Relaxed surfaces of Y5Si3 (P63/mcm)

Miller indices refer to the conventional cell with roughly a = 8.5 Å, c = 6.4 Å. A slab's termination, or an adsorbate's site, needn't be the most stable one. Unless it was free, the lattice is the bulk crystal's, which may come from another functional.

A (10-12) slab with OH added as an adsorbate (1 H, 1 O, 18 Si and 30 Y atoms), relaxed in RPBE with the first 28 atoms held:
50
Lattice="8.512 0 0 0 16.0902 0 0 0 23.5327" pbc="T T F"
Si 1.435 5.831 6.64
Si 2.821 13.876 6.64
Y 4.107 0.299 7.02
Y 0.149 8.344 7.02
Y 7.338 4.994 7.081
Y 5.43 13.039 7.081
Si 5.124 3.194 7.67
Si 7.644 11.239 7.67
Y 2.136 3.353 7.833
Y 4.066 6.178 7.811
Y 2.12 11.398 7.833
Y 0.19 14.223 7.811
Y 7.407 1.621 8.504
Y 5.361 9.666 8.504
Si 1.669 0.636 8.764
Si 2.587 8.681 8.764
Si 6.774 7.147 9.14
Si 5.994 15.192 9.14
Y 0.996 6.181 9.736
Y 3.26 14.226 9.736
Y 4.259 1.582 10.091
Y 8.509 9.627 10.091
Si 3.271 4.517 10.516
Y 6.273 4.517 10.516
Si 0.985 12.562 10.516
Y 6.495 12.562 10.516
Y 4.259 7.452 10.942
Y 8.509 15.497 10.942
Y 1.006 2.87 11.319
Y 3.264 10.897 11.296
Si 6.804 1.862 11.817
Si 5.998 9.924 11.899
Si 2.607 0.324 12.261
Si 1.672 8.393 12.271
Y 7.414 7.396 12.521
Y 5.368 15.408 12.459
Y 2.148 5.677 13.195
Y 0.19 10.89 13.226
Y 2.123 13.705 13.205
Si 5.118 5.854 13.31
Y 4.083 2.774 13.411
Si 7.649 13.884 13.365
Y 0.225 0.677 13.974
Y 7.239 3.963 14.038
Y 4.115 8.725 14.005
Y 5.433 12.079 13.955
Si 1.41 3.219 14.417
Si 2.826 11.237 14.393
O 5.691 2.624 15.042
H 5.406 2.708 15.968

A (22-41) slab (36 Si and 60 Y atoms), relaxed in r2SCAN:
96
Lattice="14.6437 0 0 7.3219 13.4787 0 0 0 27.342" pbc="T T F"
Y 14.639 6.594 8.046
Si 11.859 7.053 7.99
Si 17.393 7.188 7.982
Y 12.691 9.742 8.019
Y 10.05 11.957 8.05
Y 16.854 10.048 8.205
Si 14.607 3.584 8.521
Y 12.56 1.445 8.642
Y 2.144 1.694 8.68
Si 7.497 13.06 8.886
Y 9.261 6.903 9.134
Y 5.325 7.003 9.15
Y 7.281 10.132 9.369
Si 10.226 9.672 9.625
Y 12.131 4.661 9.68
Y 17.129 4.76 9.681
Si 17.424 13.231 9.702
Si 11.766 13.407 9.75
Si 19.108 9.753 9.814
Y 14.617 12.866 10.046
Y 9.225 2.746 10.062
Y 5.418 2.894 10.128
Si 14.649 9.68 10.149
Y 12.381 7.715 10.786
Y 16.871 7.745 10.777
Si 14.635 5.791 10.989
Y 20.071 12.599 11.092
Y 14.645 2.641 11.335
Y 9.103 12.743 11.277
Si 11.748 2.279 11.515
Y 12.142 10.873 11.51
Si 2.901 2.344 11.566
Y 17.097 10.825 11.641
Si 4.459 5.801 11.725
Si 10.176 5.79 11.697
Y 7.318 5.529 11.968
Si 7.312 2.323 12.239
Y 5.529 8.953 12.244
Y 9.141 8.969 12.199
Y 4.996 0.396 12.698
Y 9.624 0.379 12.666
Si 14.608 11.968 12.906
Y 12.837 5.282 13.187
Y 16.438 5.361 13.235
Y 14.636 8.729 13.282
Y 9.855 3.418 13.637
Si 17.511 8.481 13.633
Si 11.743 8.556 13.608
Y 4.789 3.432 13.705
Si 10.222 11.772 13.734
Si 19.099 11.847 13.709
Y 12.849 1.489 14.107
Y 7.329 11.599 14.06
Y 1.806 1.567 14.155
Si 7.358 8.361 14.436
Y 9.648 6.454 14.644
Y 5.02 6.471 14.676
Si 7.331 4.527 15.103
Y 12.824 11.359 15.143
Y 16.437 11.375 15.098
Y 7.325 1.32 15.374
Si 10.184 1.049 15.617
Si 4.468 1.06 15.645
Y 19.512 9.503 15.701
Si 11.743 4.505 15.776
Si 2.896 4.571 15.827
Y 9.823 9.456 15.832
Y 14.643 4.209 16.007
Y 12.863 7.586 16.065
Y 16.539 7.73 16.25
Si 14.652 1.058 16.353
Y 9.585 12.613 16.556
Y 19.738 12.583 16.565
Y 9.226 3.956 17.214
Si 7.317 10.649 17.193
Y 5.419 4.104 17.28
Y 7.349 7.463 17.296
Si 17.502 10.575 17.528
Si 10.2 6.921 17.592
Si 4.542 7.097 17.64
Y 12.158 2.09 17.661
Y 2.513 2.189 17.662
Si 11.74 10.656 17.717
Y 14.684 10.196 17.973
Y 16.641 13.325 18.192
Y 12.704 13.426 18.208
Si 14.468 7.269 18.456
Y 12.5 5.155 18.662
Y 16.728 5.405 18.7
Si 14.68 3.265 18.821
Y 19.755 10.281 19.137
Y 14.649 0.255 19.296
Y 11.916 8.372 19.292
Y 9.274 10.586 19.323
Si 19.216 13.14 19.36
Si 10.106 13.276 19.352

A (21-31) slab (30 Si and 50 Y atoms), relaxed in r2SCAN with the first 24 atoms held:
80
Lattice="10.6033 0 0 4.3536 14.7082 0 0 0 27.2699" pbc="T T F"
Y 13.026 10.066 11.518
Y 3.718 1.892 11.697
Y 7.233 0.998 11.942
Si 9.413 6.002 12
Si 2.173 7.274 12.73
Y 4.354 12.278 12.788
Y 7.869 11.384 13.033
Y 9.164 3.21 13.212
Si 1.569 2.755 13.46
Si 9.294 14.476 13.54
Y 4.007 5.183 13.586
Y 5.117 8.822 13.619
Si 6.155 3.225 13.73
Y 10.332 8.879 13.651
Y 11.442 12.518 13.684
Si 9.525 0.238 13.809
Y 6.285 14.491 14.058
Y 7.58 6.318 14.237
Y 11.095 5.423 14.482
Si 13.275 10.427 14.54
Y 3.862 1.995 15.328
Si 6.035 11.699 15.27
Y 7.377 1.101 15.573
Y 2.423 7.636 15.752
Y 7.168 3.211 7.904
Si 9.609 13.047 7.923
Y 10.891 2.769 8.044
Y 6.064 8.547 7.994
Y 3.087 0.133 8.549
Si 11.965 5.429 8.529
Si 8.931 8.696 8.5
Y 11.24 10.861 8.525
Y 12.053 14.609 8.477
Si 6.088 5.763 8.628
Y 3.764 3.858 8.693
Y 9.05 5.736 8.879
Si 3.374 9.419 8.918
Y 4.333 12.223 9.148
Y 7.769 11.215 9.35
Si 5.527 1.56 9.545
Si 8.963 2.892 10.21
Y 11.164 7.774 10.17
Y 3.995 6.955 10.416
Si 5.248 9.861 10.685
Si 12.76 13.073 10.832
Y 9.712 13.361 10.785
Y 10.738 0.735 10.989
Y 11.823 4.402 11.133
Si 6.662 13.514 11.092
Y 6.506 4.45 11.157
Y 7.628 8.116 11.156
Si 9.996 10.412 11.249
Si 5.452 7.289 16.021
Y 7.82 9.585 16.114
Y 8.942 13.251 16.113
Y 14.229 13.299 16.137
Si 8.786 4.187 16.178
Y 10.96 2.258 16.281
Si 2.688 4.628 16.438
Y 5.736 4.341 16.485
Si 10.201 7.841 16.584
Y 11.453 10.746 16.854
Si 2.132 0.101 17.06
Y 4.284 9.927 17.1
Si 5.568 1.433 17.725
Y 7.679 6.486 17.92
Y 11.116 5.478 18.122
Si 12.074 8.282 18.352
Y 6.398 11.965 18.391
Si 9.36 11.939 18.642
Y 11.684 13.844 18.577
Y 8.008 2.86 18.721
Y 4.209 6.841 18.745
Si 14.086 12.273 18.741
Y 3.395 3.093 18.793
Si 6.517 9.005 18.77
Y 0.204 0.224 19.226
Si 5.839 4.654 19.347
Y 9.384 9.154 19.276
Y 8.28 14.49 19.366

A (20-21) slab (24 Si and 40 Y atoms), relaxed in r2SCAN:
64
Lattice="8.4546 0 0 4.2273 14.745 0 0 0 27.7722" pbc="T T F"
Y 3.709 3.995 8.075
Si 6.483 3.196 8.164
Y 7.416 5.932 8.282
Y 6.109 10.058 8.498
Si 3.363 9.676 8.618
Y 7.53 13.653 8.634
Y 8.288 0.198 8.758
Si 2.421 1.605 8.931
Si 10.06 5.648 9.344
Y 4.28 7.076 9.577
Y 9.476 8.705 9.762
Y 10.662 12.214 9.763
Si 5.184 12.506 9.928
Y 5.229 1.421 10.03
Y 8.638 3.128 10.085
Si 5.865 4.444 10.272
Si 6.764 8.333 10.779
Y 4.108 9.788 11.374
Y 7.441 11.582 11.468
Y 2.126 0.553 11.585
Si 7.581 0.625 11.574
Y 3.18 4.292 11.612
Y 8.284 5.862 11.794
Si 2.521 7.343 12.087
Si 10.134 11.175 12.471
Y 4.274 12.708 12.781
Y 9.487 14.276 12.955
Si 9.347 3.24 13.071
Y 6.308 3.251 13.063
Y 5.233 7.083 13.189
Y 8.576 8.716 13.263
Si 5.899 10.278 13.734
Si 6.783 13.86 14.039
Y 8.333 0.676 14.509
Y 3.222 2.309 14.583
Y 2.147 6.142 14.709
Si 7.562 6.152 14.701
Y 3.195 9.862 14.817
Y 8.408 11.429 14.991
Si 11.002 12.962 15.301
Si 5.933 2.049 15.685
Y 8.625 3.53 15.979
Y 5.275 5.101 16.16
Y 6.328 8.839 16.187
Si 9.328 8.768 16.198
Y 5.241 12.555 16.304
Y 8.574 14.349 16.398
Si 1.69 1.059 16.993
Si 2.589 4.948 17.5
Y 8.271 6.264 17.688
Y 3.226 7.971 17.742
Si 7.497 11.631 17.845
Y 7.434 0.688 18.01
Y 10.474 11.923 18.01
Y 4.174 2.317 18.195
Si 6.849 3.744 18.428
Si 6.034 7.788 18.841
Y 8.621 9.195 19.015
Y 5.152 10.484 19.138
Si 9.318 14.461 19.154
Y 6.572 14.079 19.274
Y 1.039 3.46 19.49
Si 1.971 6.196 19.608
Y 4.745 5.397 19.697

A (21-32) slab (30 Si and 50 Y atoms), relaxed in r2SCAN with the first 32 atoms held:
80
Lattice="10.6033 0 0 2.8791 17.8488 0 0 0 26.2103" pbc="T T F"
Si 1.801 7.863 11.392
Y 4.81 8.381 11.361
Y 6.25 17.305 11.361
Y 6.886 0.37 11.522
Si 4.561 11.422 11.457
Y 6.394 13.679 11.576
Si 7.819 8.173 11.836
Y 9.349 2.899 12.032
Y 4.134 2.936 12.086
Si 8.543 15.511 12.281
Y 9.967 10.005 12.541
Y 6.597 5.465 12.595
Si 11.801 12.261 12.66
Si 3.957 15.821 12.726
Y 10.112 6.378 12.756
Y 11.551 15.303 12.756
Si 9.034 0.397 13.485
Y 1.44 0.915 13.454
Si 1.19 3.957 13.55
Y 2.879 9.839 13.454
Y 6.394 10.753 13.615
Y 3.024 6.213 13.669
Si 4.448 0.707 13.929
Y 8.857 13.282 14.125
Y 3.642 13.319 14.179
Si 5.172 8.045 14.374
Y 6.597 2.539 14.635
Y 6.105 15.848 14.688
Si 8.43 4.795 14.754
Y 8.181 7.837 14.849
Si 11.19 8.355 14.819
Y 9.62 16.761 14.849
Si 1.259 5.342 7.91
Y 5.3 17.798 8.221
Y 3.336 3.372 8.438
Y 10.386 3.001 8.521
Y 3.282 7.139 8.489
Y 4.919 12.076 8.493
Si 5.214 9.222 8.568
Si 7.473 13.26 8.889
Si 5.637 15.007 9.086
Y 8.49 15.934 9.175
Y 6.873 6.881 9.279
Y 10.34 7.55 9.347
Si 4.897 1.036 9.363
Y 6.767 3.288 9.685
Si 11.26 15.641 9.879
Y 7.469 10.47 10.011
Y 2.108 10.467 10.07
Si 9.026 5.093 10.219
Si 4.615 5.35 10.434
Si 1.644 1.893 10.521
Y 9.914 13.078 10.511
Y 3.056 14.084 10.475
Y 13.12 17.641 10.581
Y 1.598 4.904 10.758
Y 11.393 11.314 15.452
Y 2.75 16.425 15.63
Y 9.935 2.134 15.736
Y 3.077 3.14 15.699
Si 11.347 14.325 15.689
Si 8.376 10.868 15.777
Si 3.965 11.125 15.992
Y 10.883 5.75 16.14
Y 5.522 5.747 16.199
Si 1.731 0.577 16.332
Y 6.224 12.929 16.525
Si 8.094 15.182 16.847
Y 2.651 8.668 16.863
Y 6.118 9.337 16.932
Y 4.501 0.284 17.036
Si 7.354 1.211 17.124
Si 5.518 2.958 17.322
Si 7.777 6.996 17.642
Y 8.072 4.141 17.717
Y 9.709 9.078 17.722
Y 2.605 13.217 17.689
Y 9.655 12.846 17.772
Y 10.57 16.269 17.989
Si 11.732 10.876 18.3
